Relaxed surfaces of BiScO4 (I41md)

Miller indices refer to the conventional cell with roughly a = 6.9 Å, c = 6.5 Å. A slab's termination, or an adsorbate's site, needn't be the most stable one. Unless it was free, the lattice is the bulk crystal's, which may come from another functional.

A (100) slab (6 Bi, 24 O and 6 Sc atoms), relaxed in r2SCAN with the first 12 atoms held:
36
Lattice="6.5858 0 0 0 6.8711 0 0 0 23.9038" pbc="T T F"
O 1.602 0 10.932
O 4.939 0 10.886
O 1.647 3.436 11.715
O 4.895 3.436 11.669
Sc 1.565 0 13.018
Bi 4.977 0 13.018
O 3.293 1.303 13.018
O 6.542 1.35 13.018
Bi 3.331 3.436 13.018
Sc 6.504 3.436 13.018
O 6.542 5.521 13.018
O 3.293 5.568 13.018
O 2.836 3.436 6.69
O 1.706 3.436 7.154
O 1.633 0 8.212
O 4.993 0 8.323
Sc 3.259 0 9.392
Bi 0.059 0 9.48
O 3.304 2.123 9.487
O 6.58 2.169 9.505
O 3.304 4.748 9.487
O 6.58 4.702 9.505
Bi 1.69 3.436 9.587
Sc 4.889 3.436 9.679
O 1.691 3.436 14.385
O 4.879 3.436 14.382
O 5.006 0 15.138
O 1.537 0 15.235
Sc 3.285 0 16.13
Sc 4.861 3.436 16.384
Bi 1.643 3.436 16.537
Bi 6.543 0 16.615
O 6.448 2.169 16.612
O 6.448 4.703 16.612
O 3.475 1.888 16.816
O 3.475 4.984 16.816

A (100) slab (6 Bi, 24 O and 6 Sc atoms), relaxed in r2SCAN:
36
Lattice="6.5858 0 0 0 6.8711 0 0 0 24.4706" pbc="T T F"
O 1.615 0 7.428
O 4.966 0 7.576
Sc 3.21 0 8.61
O 3.263 2.141 8.628
O 3.263 4.73 8.628
Bi 0.051 0 8.695
O 0.002 2.184 8.654
O 0.002 4.687 8.654
Bi 1.671 3.436 8.866
Sc 4.885 3.436 8.912
O 1.575 0 10.129
O 4.926 0 10.16
O 1.632 3.436 10.921
O 4.893 3.436 10.873
Sc 1.54 0 12.235
Bi 4.982 0 12.235
O 3.251 1.359 12.235
O 6.557 1.383 12.235
Bi 3.308 3.436 12.235
Sc 6.518 3.436 12.235
O 3.251 5.512 12.235
O 6.557 5.488 12.235
O 1.632 3.436 13.55
O 4.893 3.436 13.598
O 1.575 0 14.342
O 4.926 0 14.311
Bi 1.671 3.436 15.605
Sc 4.885 3.436 15.558
Bi 0.051 0 15.776
O 3.263 2.141 15.842
O 0.002 2.184 15.816
O 0.002 4.687 15.816
O 3.263 4.73 15.842
Sc 3.21 0 15.861
O 4.966 0 16.895
O 1.615 0 17.043

A (310) slab (20 Bi, 80 O and 20 Sc atoms), relaxed in r2SCAN with the first 40 atoms held:
120
Lattice="11.3523 0 0 3.8207 12.6054 0 0 0 25.7642" pbc="T T F"
O 5.058 0.233 10.903
O 6.968 6.536 10.903
O 11.179 0.098 11.136
O 12.164 3.195 11.121
O 13.09 6.401 11.136
O 14.075 9.497 11.121
Sc 9.297 0.708 11.796
Bi 10.217 3.745 11.796
Sc 11.207 7.011 11.796
Bi 12.127 10.048 11.796
O 7.392 1.246 12.455
O 8.292 4.368 12.47
O 9.302 7.549 12.455
O 10.202 10.671 12.47
O 2.163 1.065 12.733
O 3.116 4.263 12.688
O 4.073 7.368 12.733
O 5.027 10.565 12.688
Sc 5.7 0.078 12.882
Bi 6.62 3.115 12.882
Sc 7.61 6.381 12.882
Bi 8.531 9.418 12.882
O 11.1 5.238 13.032
O 13.01 11.54 13.032
O 10.172 2.124 13.076
O 12.082 8.427 13.076
O 4.941 1.989 13.309
O 5.926 5.085 13.294
O 6.851 8.292 13.309
O 7.836 11.388 13.294
Sc 3.058 2.599 13.969
Bi 3.979 5.636 13.969
Sc 4.969 8.902 13.969
Bi 5.889 11.939 13.969
O 1.154 3.137 14.628
O 2.053 6.259 14.643
O 3.064 9.44 14.628
O 3.964 12.562 14.643
O 8.23 6.154 14.861
O 10.141 12.456 14.861
O 4.831 3.622 6.971
Bi 0.026 0.045 7.497
O 9.412 0.688 7.849
O 10.254 3.796 7.811
O 11.061 6.915 7.796
O 12.074 10.001 7.774
O 5.191 3.685 8.16
O 4.33 0.47 8.322
O 5.993 6.81 8.438
Bi 11.289 11.999 8.414
Bi 9.702 5.618 8.506
O 6.88 9.935 8.497
Sc 8.863 2.563 8.577
Sc 10.547 8.777 8.552
O 0.828 1.464 8.723
O 6.968 1.637 8.713
O 7.946 4.525 8.801
O 2.858 7.839 8.8
O 9.706 10.612 8.818
O 3.67 11.004 8.779
O 8.856 7.588 8.891
Sc 13.598 9.645 8.942
Bi 6.942 8.21 9.54
Sc 7.911 11.375 9.476
Bi 5.056 1.81 9.644
Sc 6.17 5.23 9.627
O 3.129 2.56 10.237
O 4.139 5.466 10.239
O 12.288 11.632 10.342
O 6.11 12 10.313
O 11.463 8.658 10.373
O 9.379 2.356 10.497
O 10.367 5.453 10.51
O 5.098 8.776 10.498
Bi 3.525 7.401 10.649
Bi 1.482 1.247 10.656
Sc 4.539 10.799 10.724
O 5.963 3.351 10.824
Sc 2.462 4.473 10.862
O 7.915 9.644 10.912
O 7.303 2.993 14.833
Sc 12.74 8.249 14.913
O 9.227 9.234 14.927
Sc 10.677 2.053 15.05
Bi 11.76 5.009 15.128
Bi 13.547 11.285 15.109
O 3.86 4.037 15.247
O 9.083 0.668 15.348
O 4.801 7.135 15.251
O 5.695 10.391 15.39
O 2.788 0.665 15.481
O 10.054 3.922 15.451
O 11.139 7.033 15.526
O 11.946 10.039 15.592
Bi 9.094 7.439 16.128
Sc 10.112 10.888 16.11
Bi 7.21 1.328 16.215
Sc 8.205 4.464 16.316
O 5.308 2.088 16.743
Sc 4.527 12.455 16.812
O 6.263 4.995 16.933
O 7.249 8.055 16.923
O 11.535 1.748 16.99
O 12.507 4.792 17.033
O 14.343 11.293 16.956
O 8.311 10.839 17.101
Sc 4.387 3.881 17.171
Sc 6.444 9.981 17.245
O 8.236 2.692 17.284
Bi 5.433 6.859 17.26
Bi 3.965 0.434 17.398
O 9.165 5.895 17.42
O 10.61 12.355 17.432
O 10.045 9.137 17.629
O 2.963 2.556 17.953
O 3.946 5.686 17.964
O 5.021 8.689 17.969
O 5.929 11.817 17.994
Bi 0.979 3.181 18.28
O 10.174 8.891 18.834

A (112) slab (8 Bi, 32 O and 8 Sc atoms), relaxed in r2SCAN with the first 20 atoms held:
48
Lattice="5.8694 0 0 0 9.7173 0 0 0 25.8213" pbc="T T F"
Sc 1.475 4.859 10.972
Sc 4.409 7.288 10.972
Bi 1.542 0 11.071
Bi 4.476 2.429 11.071
O 0.275 3.384 11.831
O 3.209 8.763 11.831
O 3.207 3.937 11.886
O 0.272 8.209 11.886
O 1.629 0.954 12.902
O 4.564 1.475 12.902
O 1.682 5.78 12.92
O 4.616 6.367 12.92
Sc 3.322 0 13.698
Sc 0.387 2.429 13.698
Bi 3.389 4.859 13.797
Bi 0.454 7.288 13.797
O 2.12 3.351 14.612
O 5.057 3.904 14.557
O 2.122 8.242 14.557
O 5.054 8.796 14.612
O 3.619 0.711 7.48
O 0.684 1.719 7.48
Sc 5.333 0.43 8.282
Sc 2.399 1.999 8.282
Bi 5.665 4.558 8.347
Bi 2.73 7.588 8.347
O 4.378 3.085 9.083
O 1.607 3.924 9.068
O 4.542 8.223 9.068
O 1.443 9.062 9.083
O 5.635 5.682 10.124
O 2.701 6.465 10.124
O 5.669 0.917 10.29
O 2.735 1.512 10.29
O 3.442 5.819 15.609
O 0.507 6.328 15.609
O 3.471 0.851 15.786
O 0.536 1.578 15.786
Bi 2.462 2.533 16.517
Sc 5.082 4.932 16.461
Sc 2.147 7.214 16.461
Bi 5.397 9.613 16.517
O 4.15 3.389 17.321
O 1.216 8.758 17.321
O 1.099 4.327 17.539
O 4.033 7.82 17.539
O 1.757 5.432 17.852
O 4.692 6.715 17.852

A (110) slab (6 Bi, 24 O and 6 Sc atoms), relaxed in r2SCAN:
36
Lattice="5.8694 0 0 -2.1745 5.4517 0 0 0 28.9554" pbc="T T F"
O 4.404 0.94 7.417
O 0.496 3.644 7.371
Sc -0.937 2.671 8.402
Bi 0.815 5.355 8.402
O -0.999 4.737 9.236
O 3.005 1.944 9.278
O 0.136 1.952 9.909
O 2.003 4.621 9.953
Sc 0.077 0.05 10.83
Bi 1.87 2.679 10.845
O 1.763 0.833 11.779
O 3.59 3.571 11.757
O 4.702 0.856 12.309
O 0.649 3.553 12.346
Sc 3.015 0.058 13.263
Bi 4.798 2.683 13.264
O 3.123 1.928 14.211
O -0.883 4.589 14.19
O 2.036 4.654 14.744
O 0.204 1.863 14.766
Sc 1.928 2.784 15.693
Bi 3.711 5.409 15.692
O 1.736 0.828 16.609
O 3.614 3.582 16.646
O 4.678 0.846 17.198
O 0.676 3.559 17.177
Sc -1.01 2.776 18.125
Bi 0.783 5.405 18.11
O 3.09 1.895 19.002
O -0.951 4.678 19.047
O 0.088 2.012 19.719
O 1.918 4.669 19.678
Bi 1.902 2.629 20.553
Sc -2.025 5.397 20.554
O 3.316 3.666 21.538
O 1.583 0.918 21.585
